Relaxed structures from a DFT study of In at the Σ3 (112)[1-10] symmetric tilt grain boundary in bcc Mo

They can include metastable forms and reference structures, such as a clean host or a free molecule. Learned potentials proposed many of the starting structures, and made any amorphous part.

A periodic cell (1 In and 119 Mo atoms), relaxed in r2SCAN with the first 18 atoms held:
120
Lattice="8.9117 0 0 4.4559 8.186 0 0 0 25.8702" pbc="T T T"
Mo 2.228 0.467 0
Mo 6.684 0.467 0
Mo 2.228 3.196 0
Mo 6.684 3.196 0
Mo 6.684 5.924 0
Mo 11.14 5.924 0
Mo 4.456 2.271 1.358
Mo 8.912 2.271 1.358
Mo 4.456 5 1.358
Mo 8.912 5 1.358
Mo 4.456 7.728 1.358
Mo 8.912 7.728 1.358
Mo 4.456 2.271 24.513
Mo 8.912 2.271 24.513
Mo 4.456 5 24.513
Mo 8.912 5 24.513
Mo 4.456 7.728 24.513
Mo 8.912 7.728 24.513
Mo 2.226 1.377 2.61
Mo 6.684 1.377 2.611
Mo 6.683 4.105 2.607
Mo 11.138 4.105 2.608
Mo 6.683 6.835 2.607
Mo 11.138 6.834 2.607
Mo 4.453 0.456 3.893
Mo 8.908 0.455 3.898
Mo 4.453 3.184 3.895
Mo 8.909 3.188 3.894
Mo 4.453 5.911 3.892
Mo 8.909 5.909 3.899
Mo 2.22 2.285 5.174
Mo 6.683 2.285 5.174
Mo 6.678 5.016 5.174
Mo 11.138 5.017 5.173
Mo 6.68 7.74 5.176
Mo 11.135 7.74 5.176
Mo 4.451 1.382 6.466
Mo 8.908 1.386 6.452
Mo 4.452 4.111 6.466
Mo 8.908 4.102 6.478
Mo 4.452 6.84 6.459
Mo 8.908 6.837 6.459
Mo 2.235 0.48 7.744
Mo 6.669 0.48 7.745
Mo 2.214 3.217 7.745
Mo 6.69 3.216 7.746
Mo 6.687 5.932 7.752
Mo 11.129 5.931 7.753
Mo 4.451 2.316 9.023
Mo 4.451 5.02 9.035
Mo 8.906 5.061 9.04
Mo 4.449 7.734 8.974
Mo 8.907 7.751 9.033
Mo 8.907 2.288 9.062
Mo 2.277 1.413 10.289
Mo 6.622 1.414 10.289
Mo 6.678 4.12 10.316
Mo 11.133 4.12 10.318
Mo 6.649 6.85 10.344
Mo 11.162 6.848 10.345
Mo 4.449 0.496 11.559
In 8.905 0.521 11.607
Mo 4.448 3.228 11.587
Mo 8.904 3.331 11.575
Mo 4.449 5.868 11.589
Mo 8.904 5.974 11.578
Mo 2.21 2.253 12.937
Mo 6.684 2.252 12.935
Mo 6.679 4.972 12.965
Mo 11.126 4.973 12.966
Mo 6.724 7.67 12.988
Mo 11.081 7.673 12.986
Mo 4.447 0.409 14.293
Mo 8.903 0.411 14.349
Mo 4.447 3.138 14.288
Mo 8.904 3.148 14.306
Mo 4.447 5.875 14.32
Mo 8.903 5.866 14.308
Mo 2.222 1.33 15.57
Mo 6.674 1.33 15.569
Mo 2.22 4.053 15.564
Mo 6.677 4.052 15.563
Mo 6.682 6.777 15.562
Mo 11.126 6.777 15.563
Mo 4.449 2.244 16.833
Mo 8.906 2.25 16.846
Mo 4.45 4.974 16.844
Mo 8.906 4.974 16.85
Mo 4.45 7.705 16.845
Mo 8.906 7.706 16.842
Mo 2.224 0.432 18.125
Mo 6.678 0.432 18.126
Mo 2.223 3.162 18.127
Mo 6.679 3.161 18.126
Mo 6.677 5.889 18.123
Mo 11.136 5.889 18.124
Mo 4.451 1.343 19.41
Mo 8.907 1.34 19.412
Mo 4.452 4.069 19.409
Mo 8.907 4.072 19.411
Mo 4.452 6.799 19.416
Mo 8.907 6.8 19.413
Mo 2.223 2.254 20.7
Mo 6.679 2.254 20.701
Mo 6.681 4.984 20.703
Mo 11.134 4.984 20.704
Mo 6.68 7.711 20.703
Mo 11.135 7.711 20.703
Mo 4.452 0.436 21.979
Mo 8.909 0.437 21.98
Mo 4.453 3.164 21.979
Mo 8.909 3.163 21.979
Mo 4.453 5.891 21.977
Mo 8.908 5.891 21.978
Mo 2.227 1.365 23.263
Mo 6.683 1.365 23.263
Mo 6.683 4.093 23.263
Mo 11.139 4.093 23.263
Mo 6.683 6.823 23.263
Mo 11.139 6.823 23.263

A periodic cell (1 In and 119 Mo atoms), relaxed in r2SCAN with the first 18 atoms held:
120
Lattice="8.9117 0 0 4.4559 8.186 0 0 0 25.8702" pbc="T T T"
Mo 2.228 0.467 0
Mo 6.684 0.467 0
Mo 2.228 3.196 0
Mo 6.684 3.196 0
Mo 6.684 5.924 0
Mo 11.14 5.924 0
Mo 4.456 2.271 1.358
Mo 8.912 2.271 1.358
Mo 4.456 5 1.358
Mo 8.912 5 1.358
Mo 4.456 7.728 1.358
Mo 8.912 7.728 1.358
Mo 4.456 2.271 24.513
Mo 8.912 2.271 24.513
Mo 4.456 5 24.513
Mo 8.912 5 24.513
Mo 4.456 7.728 24.513
Mo 8.912 7.728 24.513
Mo 2.226 1.372 2.608
Mo 6.682 1.371 2.609
Mo 6.681 4.1 2.607
Mo 11.137 4.1 2.608
Mo 6.682 6.829 2.61
Mo 11.137 6.829 2.608
Mo 4.451 0.447 3.892
Mo 8.905 0.446 3.891
Mo 4.451 3.175 3.894
Mo 8.907 3.175 3.893
Mo 4.45 5.903 3.893
Mo 8.907 5.902 3.892
Mo 2.22 2.268 5.172
Mo 6.676 2.27 5.172
Mo 6.676 4.997 5.172
Mo 11.132 5.001 5.172
Mo 6.676 7.724 5.169
Mo 11.132 7.726 5.175
Mo 4.448 1.364 6.462
Mo 8.903 1.363 6.462
Mo 4.446 4.093 6.459
Mo 8.905 4.094 6.459
Mo 4.45 6.825 6.458
Mo 8.901 6.824 6.459
Mo 2.219 0.454 7.74
Mo 6.675 0.455 7.746
Mo 2.219 3.191 7.742
Mo 6.674 3.185 7.753
Mo 6.675 5.911 7.754
Mo 11.131 5.91 7.761
Mo 4.454 2.28 9.019
Mo 8.892 2.28 9.019
Mo 4.437 5.015 9.02
Mo 8.908 5.015 9.02
Mo 4.441 7.736 9.034
Mo 8.904 7.736 9.034
Mo 2.214 1.347 10.255
Mo 6.671 1.348 10.319
Mo 6.671 4.086 10.313
Mo 11.126 4.075 10.317
Mo 6.671 6.798 10.316
Mo 11.126 6.827 10.321
Mo 4.428 0.457 11.584
Mo 8.91 0.456 11.583
Mo 4.481 3.209 11.55
Mo 8.857 3.211 11.552
Mo 4.434 5.916 11.568
Mo 8.904 5.916 11.568
In 2.213 2.18 12.936
Mo 6.668 2.247 12.939
Mo 6.668 4.97 12.938
Mo 11.122 5.045 12.938
Mo 6.667 7.566 12.939
Mo 11.125 7.731 12.938
Mo 4.427 0.444 14.288
Mo 8.91 0.444 14.289
Mo 4.481 3.197 14.322
Mo 8.857 3.196 14.321
Mo 4.433 5.903 14.302
Mo 8.904 5.905 14.303
Mo 2.213 1.338 15.618
Mo 6.67 1.339 15.555
Mo 2.213 4.065 15.555
Mo 6.671 4.078 15.56
Mo 6.67 6.789 15.558
Mo 11.126 6.819 15.552
Mo 4.441 7.726 16.839
Mo 8.904 7.727 16.839
Mo 4.454 2.271 16.854
Mo 8.891 2.271 16.854
Mo 4.437 5.007 16.853
Mo 8.909 5.006 16.853
Mo 2.219 0.447 18.132
Mo 6.674 0.446 18.126
Mo 2.219 3.182 18.13
Mo 6.674 3.177 18.119
Mo 6.674 5.904 18.119
Mo 11.13 5.902 18.11
Mo 4.448 1.358 19.41
Mo 8.904 1.358 19.41
Mo 4.446 4.087 19.413
Mo 8.905 4.087 19.413
Mo 4.45 6.819 19.414
Mo 8.901 6.818 19.413
Mo 2.22 2.264 20.7
Mo 6.677 2.267 20.701
Mo 6.677 4.994 20.7
Mo 11.133 4.997 20.701
Mo 6.677 7.72 20.703
Mo 11.132 7.722 20.697
Mo 4.452 0.443 21.98
Mo 8.906 0.443 21.98
Mo 4.451 3.172 21.977
Mo 8.907 3.172 21.978
Mo 4.45 5.899 21.979
Mo 8.907 5.899 21.98
Mo 2.226 1.37 23.263
Mo 6.682 1.368 23.262
Mo 6.682 4.098 23.265
Mo 11.138 4.098 23.263
Mo 6.682 6.827 23.261
Mo 11.137 6.826 23.263

A periodic cell (1 In and 119 Mo atoms), relaxed in r2SCAN with the first 18 atoms held:
120
Lattice="8.9117 0 0 4.4559 8.186 0 0 0 25.8702" pbc="T T T"
Mo 2.228 0.467 0
Mo 6.684 0.467 0
Mo 2.228 3.196 0
Mo 6.684 3.196 0
Mo 6.684 5.924 0
Mo 11.14 5.924 0
Mo 4.456 2.271 1.358
Mo 8.912 2.271 1.358
Mo 4.456 5 1.358
Mo 8.912 5 1.358
Mo 4.456 7.728 1.358
Mo 8.912 7.728 1.358
Mo 4.456 2.271 24.513
Mo 8.912 2.271 24.513
Mo 4.456 5 24.513
Mo 8.912 5 24.513
Mo 4.456 7.728 24.513
Mo 8.912 7.728 24.513
Mo 2.227 1.365 2.612
Mo 6.683 1.369 2.61
Mo 6.683 4.097 2.609
Mo 11.139 4.099 2.611
Mo 6.683 6.823 2.606
Mo 11.139 6.823 2.615
Mo 4.453 0.44 3.897
Mo 8.911 0.44 3.896
Mo 4.451 3.171 3.893
Mo 8.912 3.171 3.893
Mo 4.457 5.902 3.893
Mo 8.907 5.902 3.893
Mo 2.224 2.263 5.161
Mo 6.68 2.26 5.178
Mo 6.68 4.988 5.18
Mo 11.136 4.98 5.183
Mo 6.681 7.717 5.174
Mo 11.136 7.715 5.172
Mo 4.463 1.353 6.455
Mo 8.898 1.353 6.455
Mo 4.443 4.089 6.455
Mo 8.918 4.089 6.455
Mo 4.445 6.803 6.462
Mo 8.916 6.803 6.462
Mo 2.224 0.421 7.684
Mo 6.68 3.177 7.75
Mo 6.681 0.424 7.751
Mo 2.225 3.159 7.77
Mo 6.681 5.883 7.755
Mo 11.136 5.923 7.759
Mo 4.514 2.284 9.001
Mo 8.846 2.285 9
Mo 4.452 4.994 9.03
Mo 8.907 4.994 9.03
Mo 4.471 7.727 9.055
Mo 8.887 7.728 9.055
In 2.223 1.341 10.348
Mo 6.678 1.33 10.324
Mo 6.679 4.058 10.338
Mo 11.133 4.14 10.309
Mo 6.678 6.716 10.329
Mo 11.134 6.787 10.324
Mo 4.512 0.389 11.631
Mo 8.841 0.389 11.627
Mo 4.434 3.147 11.569
Mo 8.92 3.145 11.57
Mo 4.445 5.879 11.596
Mo 8.908 5.879 11.595
Mo 6.675 4.971 12.946
Mo 6.674 7.708 12.939
Mo 11.132 7.709 12.948
Mo 2.221 2.299 13.001
Mo 6.675 2.27 12.951
Mo 11.131 4.995 12.951
Mo 4.447 0.48 14.318
Mo 8.906 0.482 14.317
Mo 4.448 3.209 14.304
Mo 8.904 3.211 14.304
Mo 4.446 5.932 14.306
Mo 8.905 5.933 14.306
Mo 6.677 6.834 15.546
Mo 2.221 1.372 15.565
Mo 6.677 1.371 15.552
Mo 6.677 4.097 15.559
Mo 11.133 4.103 15.567
Mo 11.133 6.829 15.564
Mo 4.451 2.298 16.845
Mo 8.907 2.299 16.845
Mo 4.454 5.027 16.842
Mo 8.903 5.026 16.842
Mo 4.452 7.754 16.843
Mo 8.906 7.754 16.842
Mo 2.224 0.469 18.12
Mo 6.68 0.47 18.122
Mo 2.224 3.198 18.122
Mo 6.68 3.197 18.121
Mo 6.679 5.927 18.123
Mo 11.135 5.927 18.125
Mo 4.452 1.374 19.412
Mo 8.908 1.374 19.413
Mo 4.453 4.104 19.411
Mo 8.908 4.105 19.412
Mo 4.453 6.831 19.412
Mo 8.908 6.831 19.411
Mo 2.225 2.279 20.699
Mo 6.681 2.279 20.7
Mo 6.681 5.008 20.698
Mo 11.137 5.008 20.7
Mo 6.68 7.737 20.699
Mo 11.136 7.737 20.699
Mo 4.453 0.452 21.977
Mo 8.91 0.453 21.977
Mo 4.454 3.181 21.977
Mo 8.909 3.182 21.977
Mo 4.454 5.91 21.976
Mo 8.91 5.91 21.977
Mo 2.227 1.375 23.262
Mo 6.683 1.374 23.262
Mo 6.683 4.102 23.263
Mo 11.14 4.103 23.262
Mo 6.684 6.831 23.263
Mo 11.139 6.832 23.262

A slab (1 In and 119 Mo atoms), relaxed in r2SCAN with the first 18 atoms held:
120
Lattice="8.9117 0 0 4.4559 8.186 0 0 0 37.14" pbc="T T F"
Mo 4.454 2.361 16.59
Mo 8.91 2.361 16.59
Mo 4.454 5.09 16.59
Mo 8.91 5.09 16.59
Mo 4.454 7.818 16.59
Mo 8.91 7.818 16.59
Mo 2.226 0.507 17.919
Mo 6.682 0.507 17.919
Mo 2.226 3.236 17.919
Mo 6.682 3.236 17.919
Mo 6.682 5.965 17.919
Mo 11.138 5.965 17.919
Mo 4.454 2.205 19.281
Mo 8.91 2.205 19.281
Mo 4.454 4.934 19.281
Mo 8.91 4.934 19.281
Mo 4.454 7.663 19.281
Mo 8.91 7.663 19.281
Mo 4.452 0.482 6.511
Mo 8.908 0.482 6.511
Mo 4.452 3.211 6.511
Mo 8.908 3.211 6.511
Mo 4.452 5.939 6.511
Mo 8.908 5.939 6.511
Mo 2.224 1.407 7.586
Mo 6.68 1.407 7.586
Mo 6.68 4.135 7.586
Mo 11.136 4.135 7.586
Mo 6.68 6.864 7.586
Mo 11.136 6.864 7.586
Mo 4.454 2.392 8.878
Mo 8.91 2.392 8.879
Mo 4.454 5.121 8.879
Mo 8.91 5.121 8.879
Mo 4.454 7.849 8.879
Mo 8.91 7.849 8.879
Mo 2.227 0.546 10.158
Mo 6.682 0.546 10.158
Mo 2.226 3.275 10.158
Mo 6.682 3.275 10.158
Mo 6.682 6.004 10.158
Mo 11.138 6.004 10.158
Mo 8.91 1.45 11.486
Mo 4.454 1.45 11.486
Mo 4.454 4.179 11.486
Mo 8.91 4.179 11.486
Mo 4.454 6.908 11.486
Mo 8.91 6.908 11.486
Mo 2.226 2.341 12.752
Mo 6.682 2.341 12.752
Mo 6.682 5.07 12.752
Mo 11.138 5.07 12.752
Mo 6.682 7.798 12.752
Mo 11.138 7.798 12.752
Mo 4.455 0.536 14.034
Mo 8.91 0.536 14.034
Mo 4.454 3.264 14.034
Mo 8.91 3.265 14.035
Mo 4.454 5.993 14.034
Mo 8.91 5.993 14.035
Mo 2.226 1.451 15.311
Mo 6.683 1.451 15.311
Mo 6.682 4.18 15.311
Mo 11.138 4.18 15.311
Mo 6.683 6.909 15.311
Mo 11.138 6.908 15.311
Mo 2.226 1.327 20.532
Mo 6.683 1.325 20.533
Mo 2.226 4.053 20.535
Mo 6.682 4.054 20.532
Mo 6.683 6.785 20.538
Mo 11.138 6.784 20.533
Mo 4.456 0.401 21.828
Mo 8.909 0.401 21.829
Mo 4.454 3.127 21.832
Mo 8.911 3.127 21.832
Mo 4.453 5.854 21.828
Mo 8.911 5.854 21.828
Mo 2.227 2.222 23.11
Mo 6.684 2.229 23.102
Mo 6.683 4.955 23.103
Mo 11.139 4.96 23.104
Mo 6.683 7.68 23.098
Mo 11.139 7.683 23.104
Mo 4.454 1.304 24.401
Mo 8.913 1.304 24.401
Mo 4.451 4.034 24.395
Mo 8.916 4.034 24.395
Mo 4.461 6.77 24.392
Mo 8.907 6.77 24.392
Mo 2.228 0.415 25.684
Mo 6.683 0.408 25.654
Mo 2.228 3.138 25.656
Mo 6.684 3.129 25.665
Mo 6.684 5.863 25.663
Mo 11.139 5.86 25.675
Mo 4.455 2.236 26.983
Mo 8.912 2.237 26.983
Mo 4.441 4.965 26.972
Mo 8.925 4.965 26.972
Mo 4.452 7.689 26.991
Mo 8.914 7.689 26.991
Mo 2.227 1.331 28.227
Mo 6.683 4.072 28.25
Mo 6.684 1.344 28.255
Mo 2.228 4.05 28.301
Mo 6.684 6.768 28.259
Mo 11.14 6.845 28.267
Mo 4.496 3.136 29.521
Mo 8.869 3.137 29.522
Mo 4.429 5.837 29.541
Mo 8.938 5.838 29.542
Mo 4.402 0.389 29.579
Mo 8.965 0.389 29.578
Mo 6.684 2.168 30.629
Mo 6.681 4.86 30.634
Mo 11.139 4.973 30.62
Mo 6.683 7.485 30.62
Mo 11.14 7.709 30.622
In 2.225 2.122 31.078

A slab (1 In and 120 Mo atoms), relaxed in r2SCAN with the first 18 atoms held:
121
Lattice="8.9117 0 0 4.4559 8.186 0 0 0 37.14" pbc="T T F"
Mo 4.454 2.361 16.59
Mo 8.91 2.361 16.59
Mo 4.454 5.09 16.59
Mo 8.91 5.09 16.59
Mo 4.454 7.818 16.59
Mo 8.91 7.818 16.59
Mo 2.226 0.507 17.919
Mo 6.682 0.507 17.919
Mo 2.226 3.236 17.919
Mo 6.682 3.236 17.919
Mo 6.682 5.965 17.919
Mo 11.138 5.965 17.919
Mo 4.454 2.205 19.281
Mo 8.91 2.205 19.281
Mo 4.454 4.934 19.281
Mo 8.91 4.934 19.281
Mo 4.454 7.663 19.281
Mo 8.91 7.663 19.281
Mo 4.452 0.483 6.511
Mo 8.908 0.483 6.511
Mo 4.452 3.211 6.511
Mo 8.908 3.211 6.511
Mo 4.452 5.94 6.511
Mo 8.908 5.94 6.511
Mo 2.224 1.407 7.585
Mo 6.68 1.407 7.585
Mo 6.68 4.136 7.585
Mo 11.136 4.136 7.585
Mo 6.68 6.864 7.585
Mo 11.136 6.864 7.585
Mo 4.454 2.393 8.878
Mo 8.91 2.393 8.878
Mo 4.454 5.121 8.878
Mo 8.91 5.121 8.878
Mo 4.454 7.85 8.878
Mo 8.91 7.85 8.878
Mo 2.226 0.547 10.158
Mo 6.682 0.547 10.158
Mo 2.226 3.276 10.158
Mo 6.682 3.276 10.158
Mo 6.682 6.004 10.157
Mo 11.138 6.004 10.157
Mo 4.454 1.451 11.486
Mo 8.91 1.451 11.486
Mo 4.454 4.179 11.486
Mo 8.91 4.179 11.486
Mo 4.454 6.908 11.486
Mo 8.91 6.908 11.486
Mo 2.226 2.341 12.752
Mo 6.682 2.341 12.752
Mo 6.682 5.07 12.752
Mo 11.138 5.07 12.752
Mo 6.682 7.799 12.752
Mo 11.138 7.799 12.752
Mo 4.454 0.536 14.034
Mo 8.91 0.536 14.034
Mo 4.454 3.265 14.034
Mo 8.91 3.265 14.035
Mo 4.454 5.994 14.034
Mo 8.91 5.993 14.034
Mo 2.226 1.451 15.311
Mo 6.682 1.451 15.311
Mo 6.682 4.18 15.311
Mo 11.138 4.18 15.311
Mo 6.682 6.909 15.311
Mo 11.138 6.909 15.311
Mo 2.227 1.325 20.534
Mo 6.682 1.325 20.534
Mo 2.227 4.056 20.535
Mo 6.682 4.056 20.535
Mo 6.682 6.784 20.533
Mo 11.138 6.784 20.533
Mo 4.454 0.398 21.831
Mo 8.91 0.397 21.829
Mo 4.455 3.126 21.831
Mo 8.91 3.126 21.83
Mo 4.454 5.857 21.831
Mo 8.911 5.857 21.831
Mo 2.225 2.228 23.101
Mo 6.684 2.228 23.101
Mo 6.683 4.955 23.097
Mo 11.137 4.955 23.097
Mo 6.683 7.685 23.104
Mo 11.138 7.686 23.105
Mo 4.455 1.305 24.397
Mo 8.911 1.309 24.398
Mo 4.455 4.032 24.396
Mo 8.911 4.037 24.397
Mo 4.454 6.762 24.393
Mo 8.91 6.764 24.399
Mo 2.227 0.414 25.662
Mo 6.682 0.414 25.662
Mo 2.227 3.141 25.662
Mo 6.683 3.141 25.662
Mo 6.687 5.869 25.668
Mo 11.135 5.869 25.668
Mo 4.455 2.231 26.99
Mo 8.909 2.241 26.985
Mo 4.454 4.963 26.985
Mo 8.91 4.96 26.996
Mo 4.454 7.689 26.98
Mo 8.91 7.688 26.996
Mo 2.229 1.352 28.255
Mo 6.679 1.351 28.255
Mo 2.223 4.083 28.264
Mo 6.685 4.083 28.264
Mo 6.691 6.802 28.252
Mo 11.13 6.802 28.252
Mo 8.909 0.339 29.489
Mo 4.453 3.103 29.543
Mo 4.453 5.814 29.537
Mo 4.453 0.357 29.575
Mo 8.909 3.11 29.593
Mo 8.909 5.836 29.571
Mo 6.664 4.919 30.645
Mo 11.155 4.919 30.645
Mo 2.242 2.178 30.651
Mo 6.664 2.177 30.651
Mo 6.65 7.656 30.669
Mo 11.17 7.657 30.671
In 8.908 1.211 32.196
